Relaxed surfaces of In7TlP8 (F-43m)

Miller indices refer to the conventional cell with roughly a = 11.8 Å. A slab's termination, or an adsorbate's site, needn't be the most stable one. Unless it was free, the lattice is the bulk crystal's, which may come from another functional.

A (110) slab (14 In, 16 P and 2 Tl atoms), relaxed in r2SCAN+rVV10 with the first 16 atoms held:
32
Lattice="8.345 0 0 0 11.8016 0 0 0 20.687" pbc="T T F"
P 4.172 1.235 5.8
P 0 1.255 5.815
P 0 7.19 5.753
P 4.172 7.163 5.817
In 2.095 2.495 6.424
In 6.25 2.495 6.424
In 2.084 8.421 6.412
In 6.261 8.421 6.412
In 0 0 8.065
P 2.115 4.406 8.065
P 6.23 4.406 8.065
Tl 0 5.901 8.065
In 4.172 5.905 8.065
P 2.086 10.326 8.065
P 6.259 10.326 8.065
In 4.172 11.798 8.065
P 4.172 1.515 10.134
P 0 1.501 10.159
In 2.088 2.993 10.247
In 6.257 2.993 10.247
P 0 7.432 10.195
P 4.172 7.413 10.155
In 2.088 8.905 10.248
In 6.257 8.905 10.248
In 0 5.518 11.818
In 4.172 5.52 11.809
In 0 11.414 11.816
Tl 4.172 11.413 11.864
P 2.087 4.276 12.461
P 6.258 4.276 12.461
P 2.049 10.137 12.497
P 6.296 10.137 12.497

A (110) slab with O added as an adsorbate (14 In, 1 O, 16 P and 2 Tl atoms), relaxed in r2SCAN+rVV10 with the first 16 atoms held:
33
Lattice="8.345 0 0 0 11.8016 0 0 0 20.687" pbc="T T F"
P 2.085 4.21 5.787
P 6.26 4.21 5.787
P 2.048 10.072 5.765
P 6.297 10.072 5.765
In 0 5.461 6.398
In 4.172 5.456 6.403
In 0 11.359 6.407
Tl 4.172 11.357 6.36
P 0 1.475 8.036
In 2.083 2.95 8.033
In 6.262 2.95 8.033
P 0 7.396 8.008
P 4.172 7.376 8.036
In 2.089 8.851 8.039
In 6.256 8.851 8.039
P 4.172 1.495 8.065
P 2.082 4.44 10.14
P 6.262 4.439 10.14
P 2.09 10.349 10.126
P 6.257 10.348 10.127
In 0 0.055 10.231
In 4.174 0.065 10.222
In 4.172 5.91 10.199
Tl 8.344 6.059 10.298
In 2.093 2.565 11.809
In 6.254 2.564 11.81
In 2.231 8.549 11.87
In 6.114 8.547 11.871
P 0.001 1.315 12.447
P 4.173 1.302 12.462
P 4.172 7.118 12.49
P 0.001 7.507 12.572
O 0.003 6.54 13.72

A (110) slab with O added as an adsorbate (14 In, 1 O, 16 P and 2 Tl atoms), relaxed in r2SCAN+rVV10 with the first 16 atoms held:
33
Lattice="8.345 0 0 0 11.8016 0 0 0 20.687" pbc="T T F"
P 4.172 1.235 5.8
P 0 1.255 5.815
P 0 7.19 5.753
P 4.172 7.163 5.817
In 2.095 2.495 6.424
In 6.25 2.495 6.424
In 2.084 8.421 6.412
In 6.261 8.421 6.412
In 0 0 8.065
P 2.115 4.406 8.065
P 6.23 4.406 8.065
Tl 0 5.901 8.065
In 4.172 5.905 8.065
P 2.086 10.326 8.065
P 6.259 10.326 8.065
In 4.172 11.798 8.065
P 4.173 1.486 10.154
P 8.338 1.499 10.161
In 6.244 3.002 10.249
P 4.19 7.4 10.164
P 8.343 7.427 10.2
In 2.101 8.866 10.171
In 2.099 2.989 10.256
In 6.26 8.922 10.264
In 0.01 5.529 11.846
In 4.169 5.523 11.842
In 8.179 11.505 11.908
Tl 4.191 11.447 11.992
P 1.963 10.189 12.395
P 2.088 4.264 12.469
P 6.263 4.277 12.469
P 6.266 10.067 12.577
O 1.926 9.185 13.518

A (110) slab with O added as an adsorbate (14 In, 1 O, 16 P and 2 Tl atoms), relaxed in r2SCAN+rVV10 with the first 16 atoms held:
33
Lattice="8.345 0 0 0 11.8016 0 0 0 20.687" pbc="T T F"
P 4.172 1.235 5.8
P 0 1.255 5.815
P 0 7.19 5.753
P 4.172 7.163 5.817
In 2.095 2.495 6.424
In 6.25 2.495 6.424
In 2.084 8.421 6.412
In 6.261 8.421 6.412
In 0 0 8.065
P 2.115 4.406 8.065
P 6.23 4.406 8.065
Tl 0 5.901 8.065
In 4.172 5.905 8.065
P 2.086 10.326 8.065
P 6.259 10.326 8.065
In 4.172 11.798 8.065
P 4.172 1.464 10.119
P -0.001 1.474 10.166
In 2.105 2.936 10.204
In 6.238 2.936 10.204
P 4.169 7.375 10.197
P 0 7.521 10.173
In 2.113 8.938 10.235
In 6.23 8.935 10.234
O 0.01 6.893 11.634
In 0 11.382 11.831
In 4.17 5.486 11.854
Tl 4.171 11.411 11.896
In 8.343 4.93 12.244
P 2.252 3.981 12.542
P 6.09 3.981 12.542
P 2.057 10.122 12.513
P 6.285 10.125 12.512

A (110) slab with O added as an adsorbate (14 In, 1 O, 16 P and 2 Tl atoms), relaxed in r2SCAN+rVV10 with the first 16 atoms held:
33
Lattice="8.345 0 0 0 11.8016 0 0 0 20.687" pbc="T T F"
P 4.172 1.235 5.8
P 0 1.255 5.815
P 0 7.19 5.753
P 4.172 7.163 5.817
In 2.095 2.495 6.424
In 6.25 2.495 6.424
In 2.084 8.421 6.412
In 6.261 8.421 6.412
In 0 0 8.065
P 2.115 4.406 8.065
P 6.23 4.406 8.065
Tl 0 5.901 8.065
In 4.172 5.905 8.065
P 2.086 10.326 8.065
P 6.259 10.326 8.065
In 4.172 11.798 8.065
P 4.184 1.546 10.163
P 8.334 1.497 10.178
In 2.093 3.005 10.236
In 6.251 3.025 10.229
P 4.166 7.389 10.169
P 8.341 7.378 10.177
In 6.271 8.849 10.199
In 2.062 8.853 10.2
O 4.266 0.921 11.609
In 4.17 5.484 11.829
In 8.343 5.5 11.841
In 8.314 11.44 11.843
Tl 4.164 10.661 12.396
P 2.078 4.258 12.477
P 6.262 4.259 12.477
P 6.502 9.829 12.571
P 1.818 9.859 12.557

A (110) slab (14 In, 16 P and 2 Tl atoms), relaxed in r2SCAN+rVV10 with the first 16 atoms held:
32
Lattice="8.345 0 0 0 11.8016 0 0 0 20.687" pbc="T T F"
P 2.085 4.21 5.787
P 6.26 4.21 5.787
P 2.048 10.072 5.765
P 6.297 10.072 5.765
In 0 5.461 6.398
In 4.172 5.456 6.403
In 0 11.359 6.407
Tl 4.172 11.357 6.36
P 0 1.475 8.036
In 2.083 2.95 8.033
In 6.262 2.95 8.033
P 0 7.396 8.008
P 4.172 7.376 8.036
In 2.089 8.851 8.039
In 6.256 8.851 8.039
P 4.172 1.495 8.065
P 2.105 4.429 10.139
P 6.23 4.429 10.14
P 2.089 10.358 10.12
P 6.26 10.36 10.119
In 0.003 0.044 10.213
In 4.175 0.047 10.219
In 4.167 5.945 10.219
Tl 8.339 5.965 10.259
In 2.098 2.543 11.798
In 6.255 2.544 11.799
In 2.087 8.492 11.806
In 6.247 8.493 11.804
P 0.004 1.308 12.44
P 4.168 7.229 12.434
P 4.176 1.292 12.459
P 8.34 7.289 12.521

A (110) slab with S added as an adsorbate (14 In, 16 P, 1 S and 2 Tl atoms), relaxed in r2SCAN+rVV10 with the first 16 atoms held:
33
Lattice="8.345 0 0 0 11.8016 0 0 0 20.687" pbc="T T F"
P 4.172 1.235 5.8
P 0 1.255 5.815
P 0 7.19 5.753
P 4.172 7.163 5.817
In 2.095 2.495 6.424
In 6.25 2.495 6.424
In 2.084 8.421 6.412
In 6.261 8.421 6.412
In 0 0 8.065
P 2.115 4.406 8.065
P 6.23 4.406 8.065
Tl 0 5.901 8.065
In 4.172 5.905 8.065
P 2.086 10.326 8.065
P 6.259 10.326 8.065
In 4.172 11.798 8.065
P 0 1.706 9.988
In 2.258 2.954 10.22
In 6.088 2.954 10.221
P -0.001 7.369 10.183
P 4.171 7.444 10.182
In 2.044 8.895 10.231
In 6.299 8.895 10.23
P 4.173 1.254 10.316
In 8.343 11.727 11.631
In 0.003 5.467 11.815
In 4.17 5.532 11.82
P 2.111 4.237 12.449
P 6.236 4.244 12.447
P 1.718 10.123 12.507
P 6.627 10.12 12.506
Tl 4.173 0.352 13.168
S 0 9.097 13.345

A (110) slab with S added as an adsorbate (14 In, 16 P, 1 S and 2 Tl atoms), relaxed in r2SCAN+rVV10 with the first 16 atoms held:
33
Lattice="8.345 0 0 0 11.8016 0 0 0 20.687" pbc="T T F"
P 4.172 1.235 5.8
P 0 1.255 5.815
P 0 7.19 5.753
P 4.172 7.163 5.817
In 2.095 2.495 6.424
In 6.25 2.495 6.424
In 2.084 8.421 6.412
In 6.261 8.421 6.412
In 0 0 8.065
P 2.115 4.406 8.065
P 6.23 4.406 8.065
Tl 0 5.901 8.065
In 4.172 5.905 8.065
P 2.086 10.326 8.065
P 6.259 10.326 8.065
In 4.172 11.798 8.065
In 6.244 8.834 10.132
P 0.009 1.488 10.184
P 4.169 1.498 10.164
P 0.004 7.425 10.177
P 4.153 7.396 10.155
In 2.092 3.037 10.288
In 6.255 3.001 10.274
In 2.084 8.907 10.251
In 4.197 5.584 11.904
In 8.296 5.616 11.915
In 0.136 11.446 11.892
Tl 4.097 11.426 11.957
P 6.339 10.126 12.329
P 6.255 4.27 12.486
P 2.071 4.352 12.49
P 2.057 10.019 12.587
S 6.4 8.566 13.587

A (110) slab with S added as an adsorbate (14 In, 16 P, 1 S and 2 Tl atoms), relaxed in r2SCAN+rVV10 with the first 16 atoms held:
33
Lattice="8.345 0 0 0 11.8016 0 0 0 20.687" pbc="T T F"
P 4.172 1.235 5.8
P 0 1.255 5.815
P 0 7.19 5.753
P 4.172 7.163 5.817
In 2.095 2.495 6.424
In 6.25 2.495 6.424
In 2.084 8.421 6.412
In 6.261 8.421 6.412
In 0 0 8.065
P 2.115 4.406 8.065
P 6.23 4.406 8.065
Tl 0 5.901 8.065
In 4.172 5.905 8.065
P 2.086 10.326 8.065
P 6.259 10.326 8.065
In 4.172 11.798 8.065
P 4.143 1.501 10.127
P 4.164 7.451 10.094
P 0.013 1.546 10.161
In 6.212 2.969 10.225
P 8.332 7.356 10.244
In 6.283 8.91 10.243
In 2.119 3.071 10.268
In 2.052 8.899 10.279
In 8.114 5.38 11.797
In 8.337 11.453 11.807
Tl 4.155 11.406 11.866
In 4.31 5.826 11.97
P 6.04 4.164 12.492
P 6.296 10.146 12.485
P 2.023 10.15 12.511
P 1.669 3.984 12.653
S 2.389 5.864 13.456

A (110) slab (14 In, 16 P and 2 Tl atoms), relaxed in r2SCAN+rVV10 with the first 16 atoms held:
32
Lattice="8.345 0 0 0 11.8016 0 0 0 20.687" pbc="T T F"
P 4.172 1.235 5.8
P 0 1.255 5.815
P 0 7.19 5.753
P 4.172 7.163 5.817
In 2.095 2.495 6.424
In 6.25 2.495 6.424
In 2.084 8.421 6.412
In 6.261 8.421 6.412
In 0 0 8.065
P 2.115 4.406 8.065
P 6.23 4.406 8.065
Tl 0 5.901 8.065
In 4.172 5.905 8.065
P 2.086 10.326 8.065
P 6.259 10.326 8.065
In 4.172 11.798 8.065
P 0 1.709 10.006
In 2.247 2.984 10.226
In 6.098 2.984 10.226
P 0 7.325 10.155
P 4.172 7.494 10.202
P 4.172 1.319 10.265
In 1.997 8.899 10.251
In 6.348 8.899 10.251
In 0 0.016 11.715
In 0 5.432 11.8
In 4.172 5.563 11.82
Tl 4.172 11.181 12.384
P 2.119 4.256 12.453
P 6.226 4.256 12.453
P 1.189 9.817 12.553
P 7.156 9.817 12.553

A (110) slab (14 In, 16 P and 2 Tl atoms), relaxed in HSE06+D4 with the first 16 atoms held:
32
Lattice="8.345 0 0 0 11.8016 0 0 0 20.687" pbc="T T F"
P 4.172 1.235 5.8
P 0 1.255 5.815
P 0 7.19 5.753
P 4.172 7.163 5.817
In 2.095 2.495 6.424
In 6.25 2.495 6.424
In 2.084 8.421 6.412
In 6.261 8.421 6.412
In 0 0 8.065
P 2.115 4.406 8.065
P 6.23 4.406 8.065
Tl 0 5.901 8.065
In 4.172 5.905 8.065
P 2.086 10.326 8.065
P 6.259 10.326 8.065
In 4.172 11.798 8.065
P 0 1.508 10.134
P 4.172 1.516 10.116
P 4.172 7.418 10.131
In 2.089 2.984 10.222
In 6.256 2.984 10.222
P 0 7.434 10.165
In 2.088 8.897 10.221
In 6.257 8.897 10.221
In 0 5.521 11.775
In 4.172 5.522 11.766
In 0 11.42 11.772
Tl 4.172 11.411 11.814
P 2.087 4.287 12.412
P 6.258 4.287 12.412
P 2.052 10.152 12.443
P 6.293 10.152 12.443

A (110) slab with S added as an adsorbate (14 In, 16 P, 1 S and 2 Tl atoms), relaxed in HSE06+D4 with the first 16 atoms held:
33
Lattice="8.345 0 0 0 11.8016 0 0 0 20.687" pbc="T T F"
P 4.172 1.235 5.8
P 0 1.255 5.815
P 0 7.19 5.753
P 4.172 7.163 5.817
In 2.095 2.495 6.424
In 6.25 2.495 6.424
In 2.084 8.421 6.412
In 6.261 8.421 6.412
In 0 0 8.065
P 2.115 4.406 8.065
P 6.23 4.406 8.065
Tl 0 5.901 8.065
In 4.172 5.905 8.065
P 2.086 10.326 8.065
P 6.259 10.326 8.065
In 4.172 11.798 8.065
P 0 1.689 9.986
In 2.243 2.952 10.186
In 6.101 2.952 10.186
P 0 7.362 10.163
P 4.173 7.444 10.159
In 2.045 8.881 10.209
In 6.301 8.883 10.211
P 4.172 1.29 10.27
In 0.002 11.68 11.586
In 0 5.461 11.787
In 4.172 5.531 11.777
P 2.114 4.24 12.401
P 6.231 4.24 12.401
P 1.714 10.093 12.474
P 6.635 10.095 12.475
Tl 4.165 0.63 13.163
S 0.002 9.061 13.291
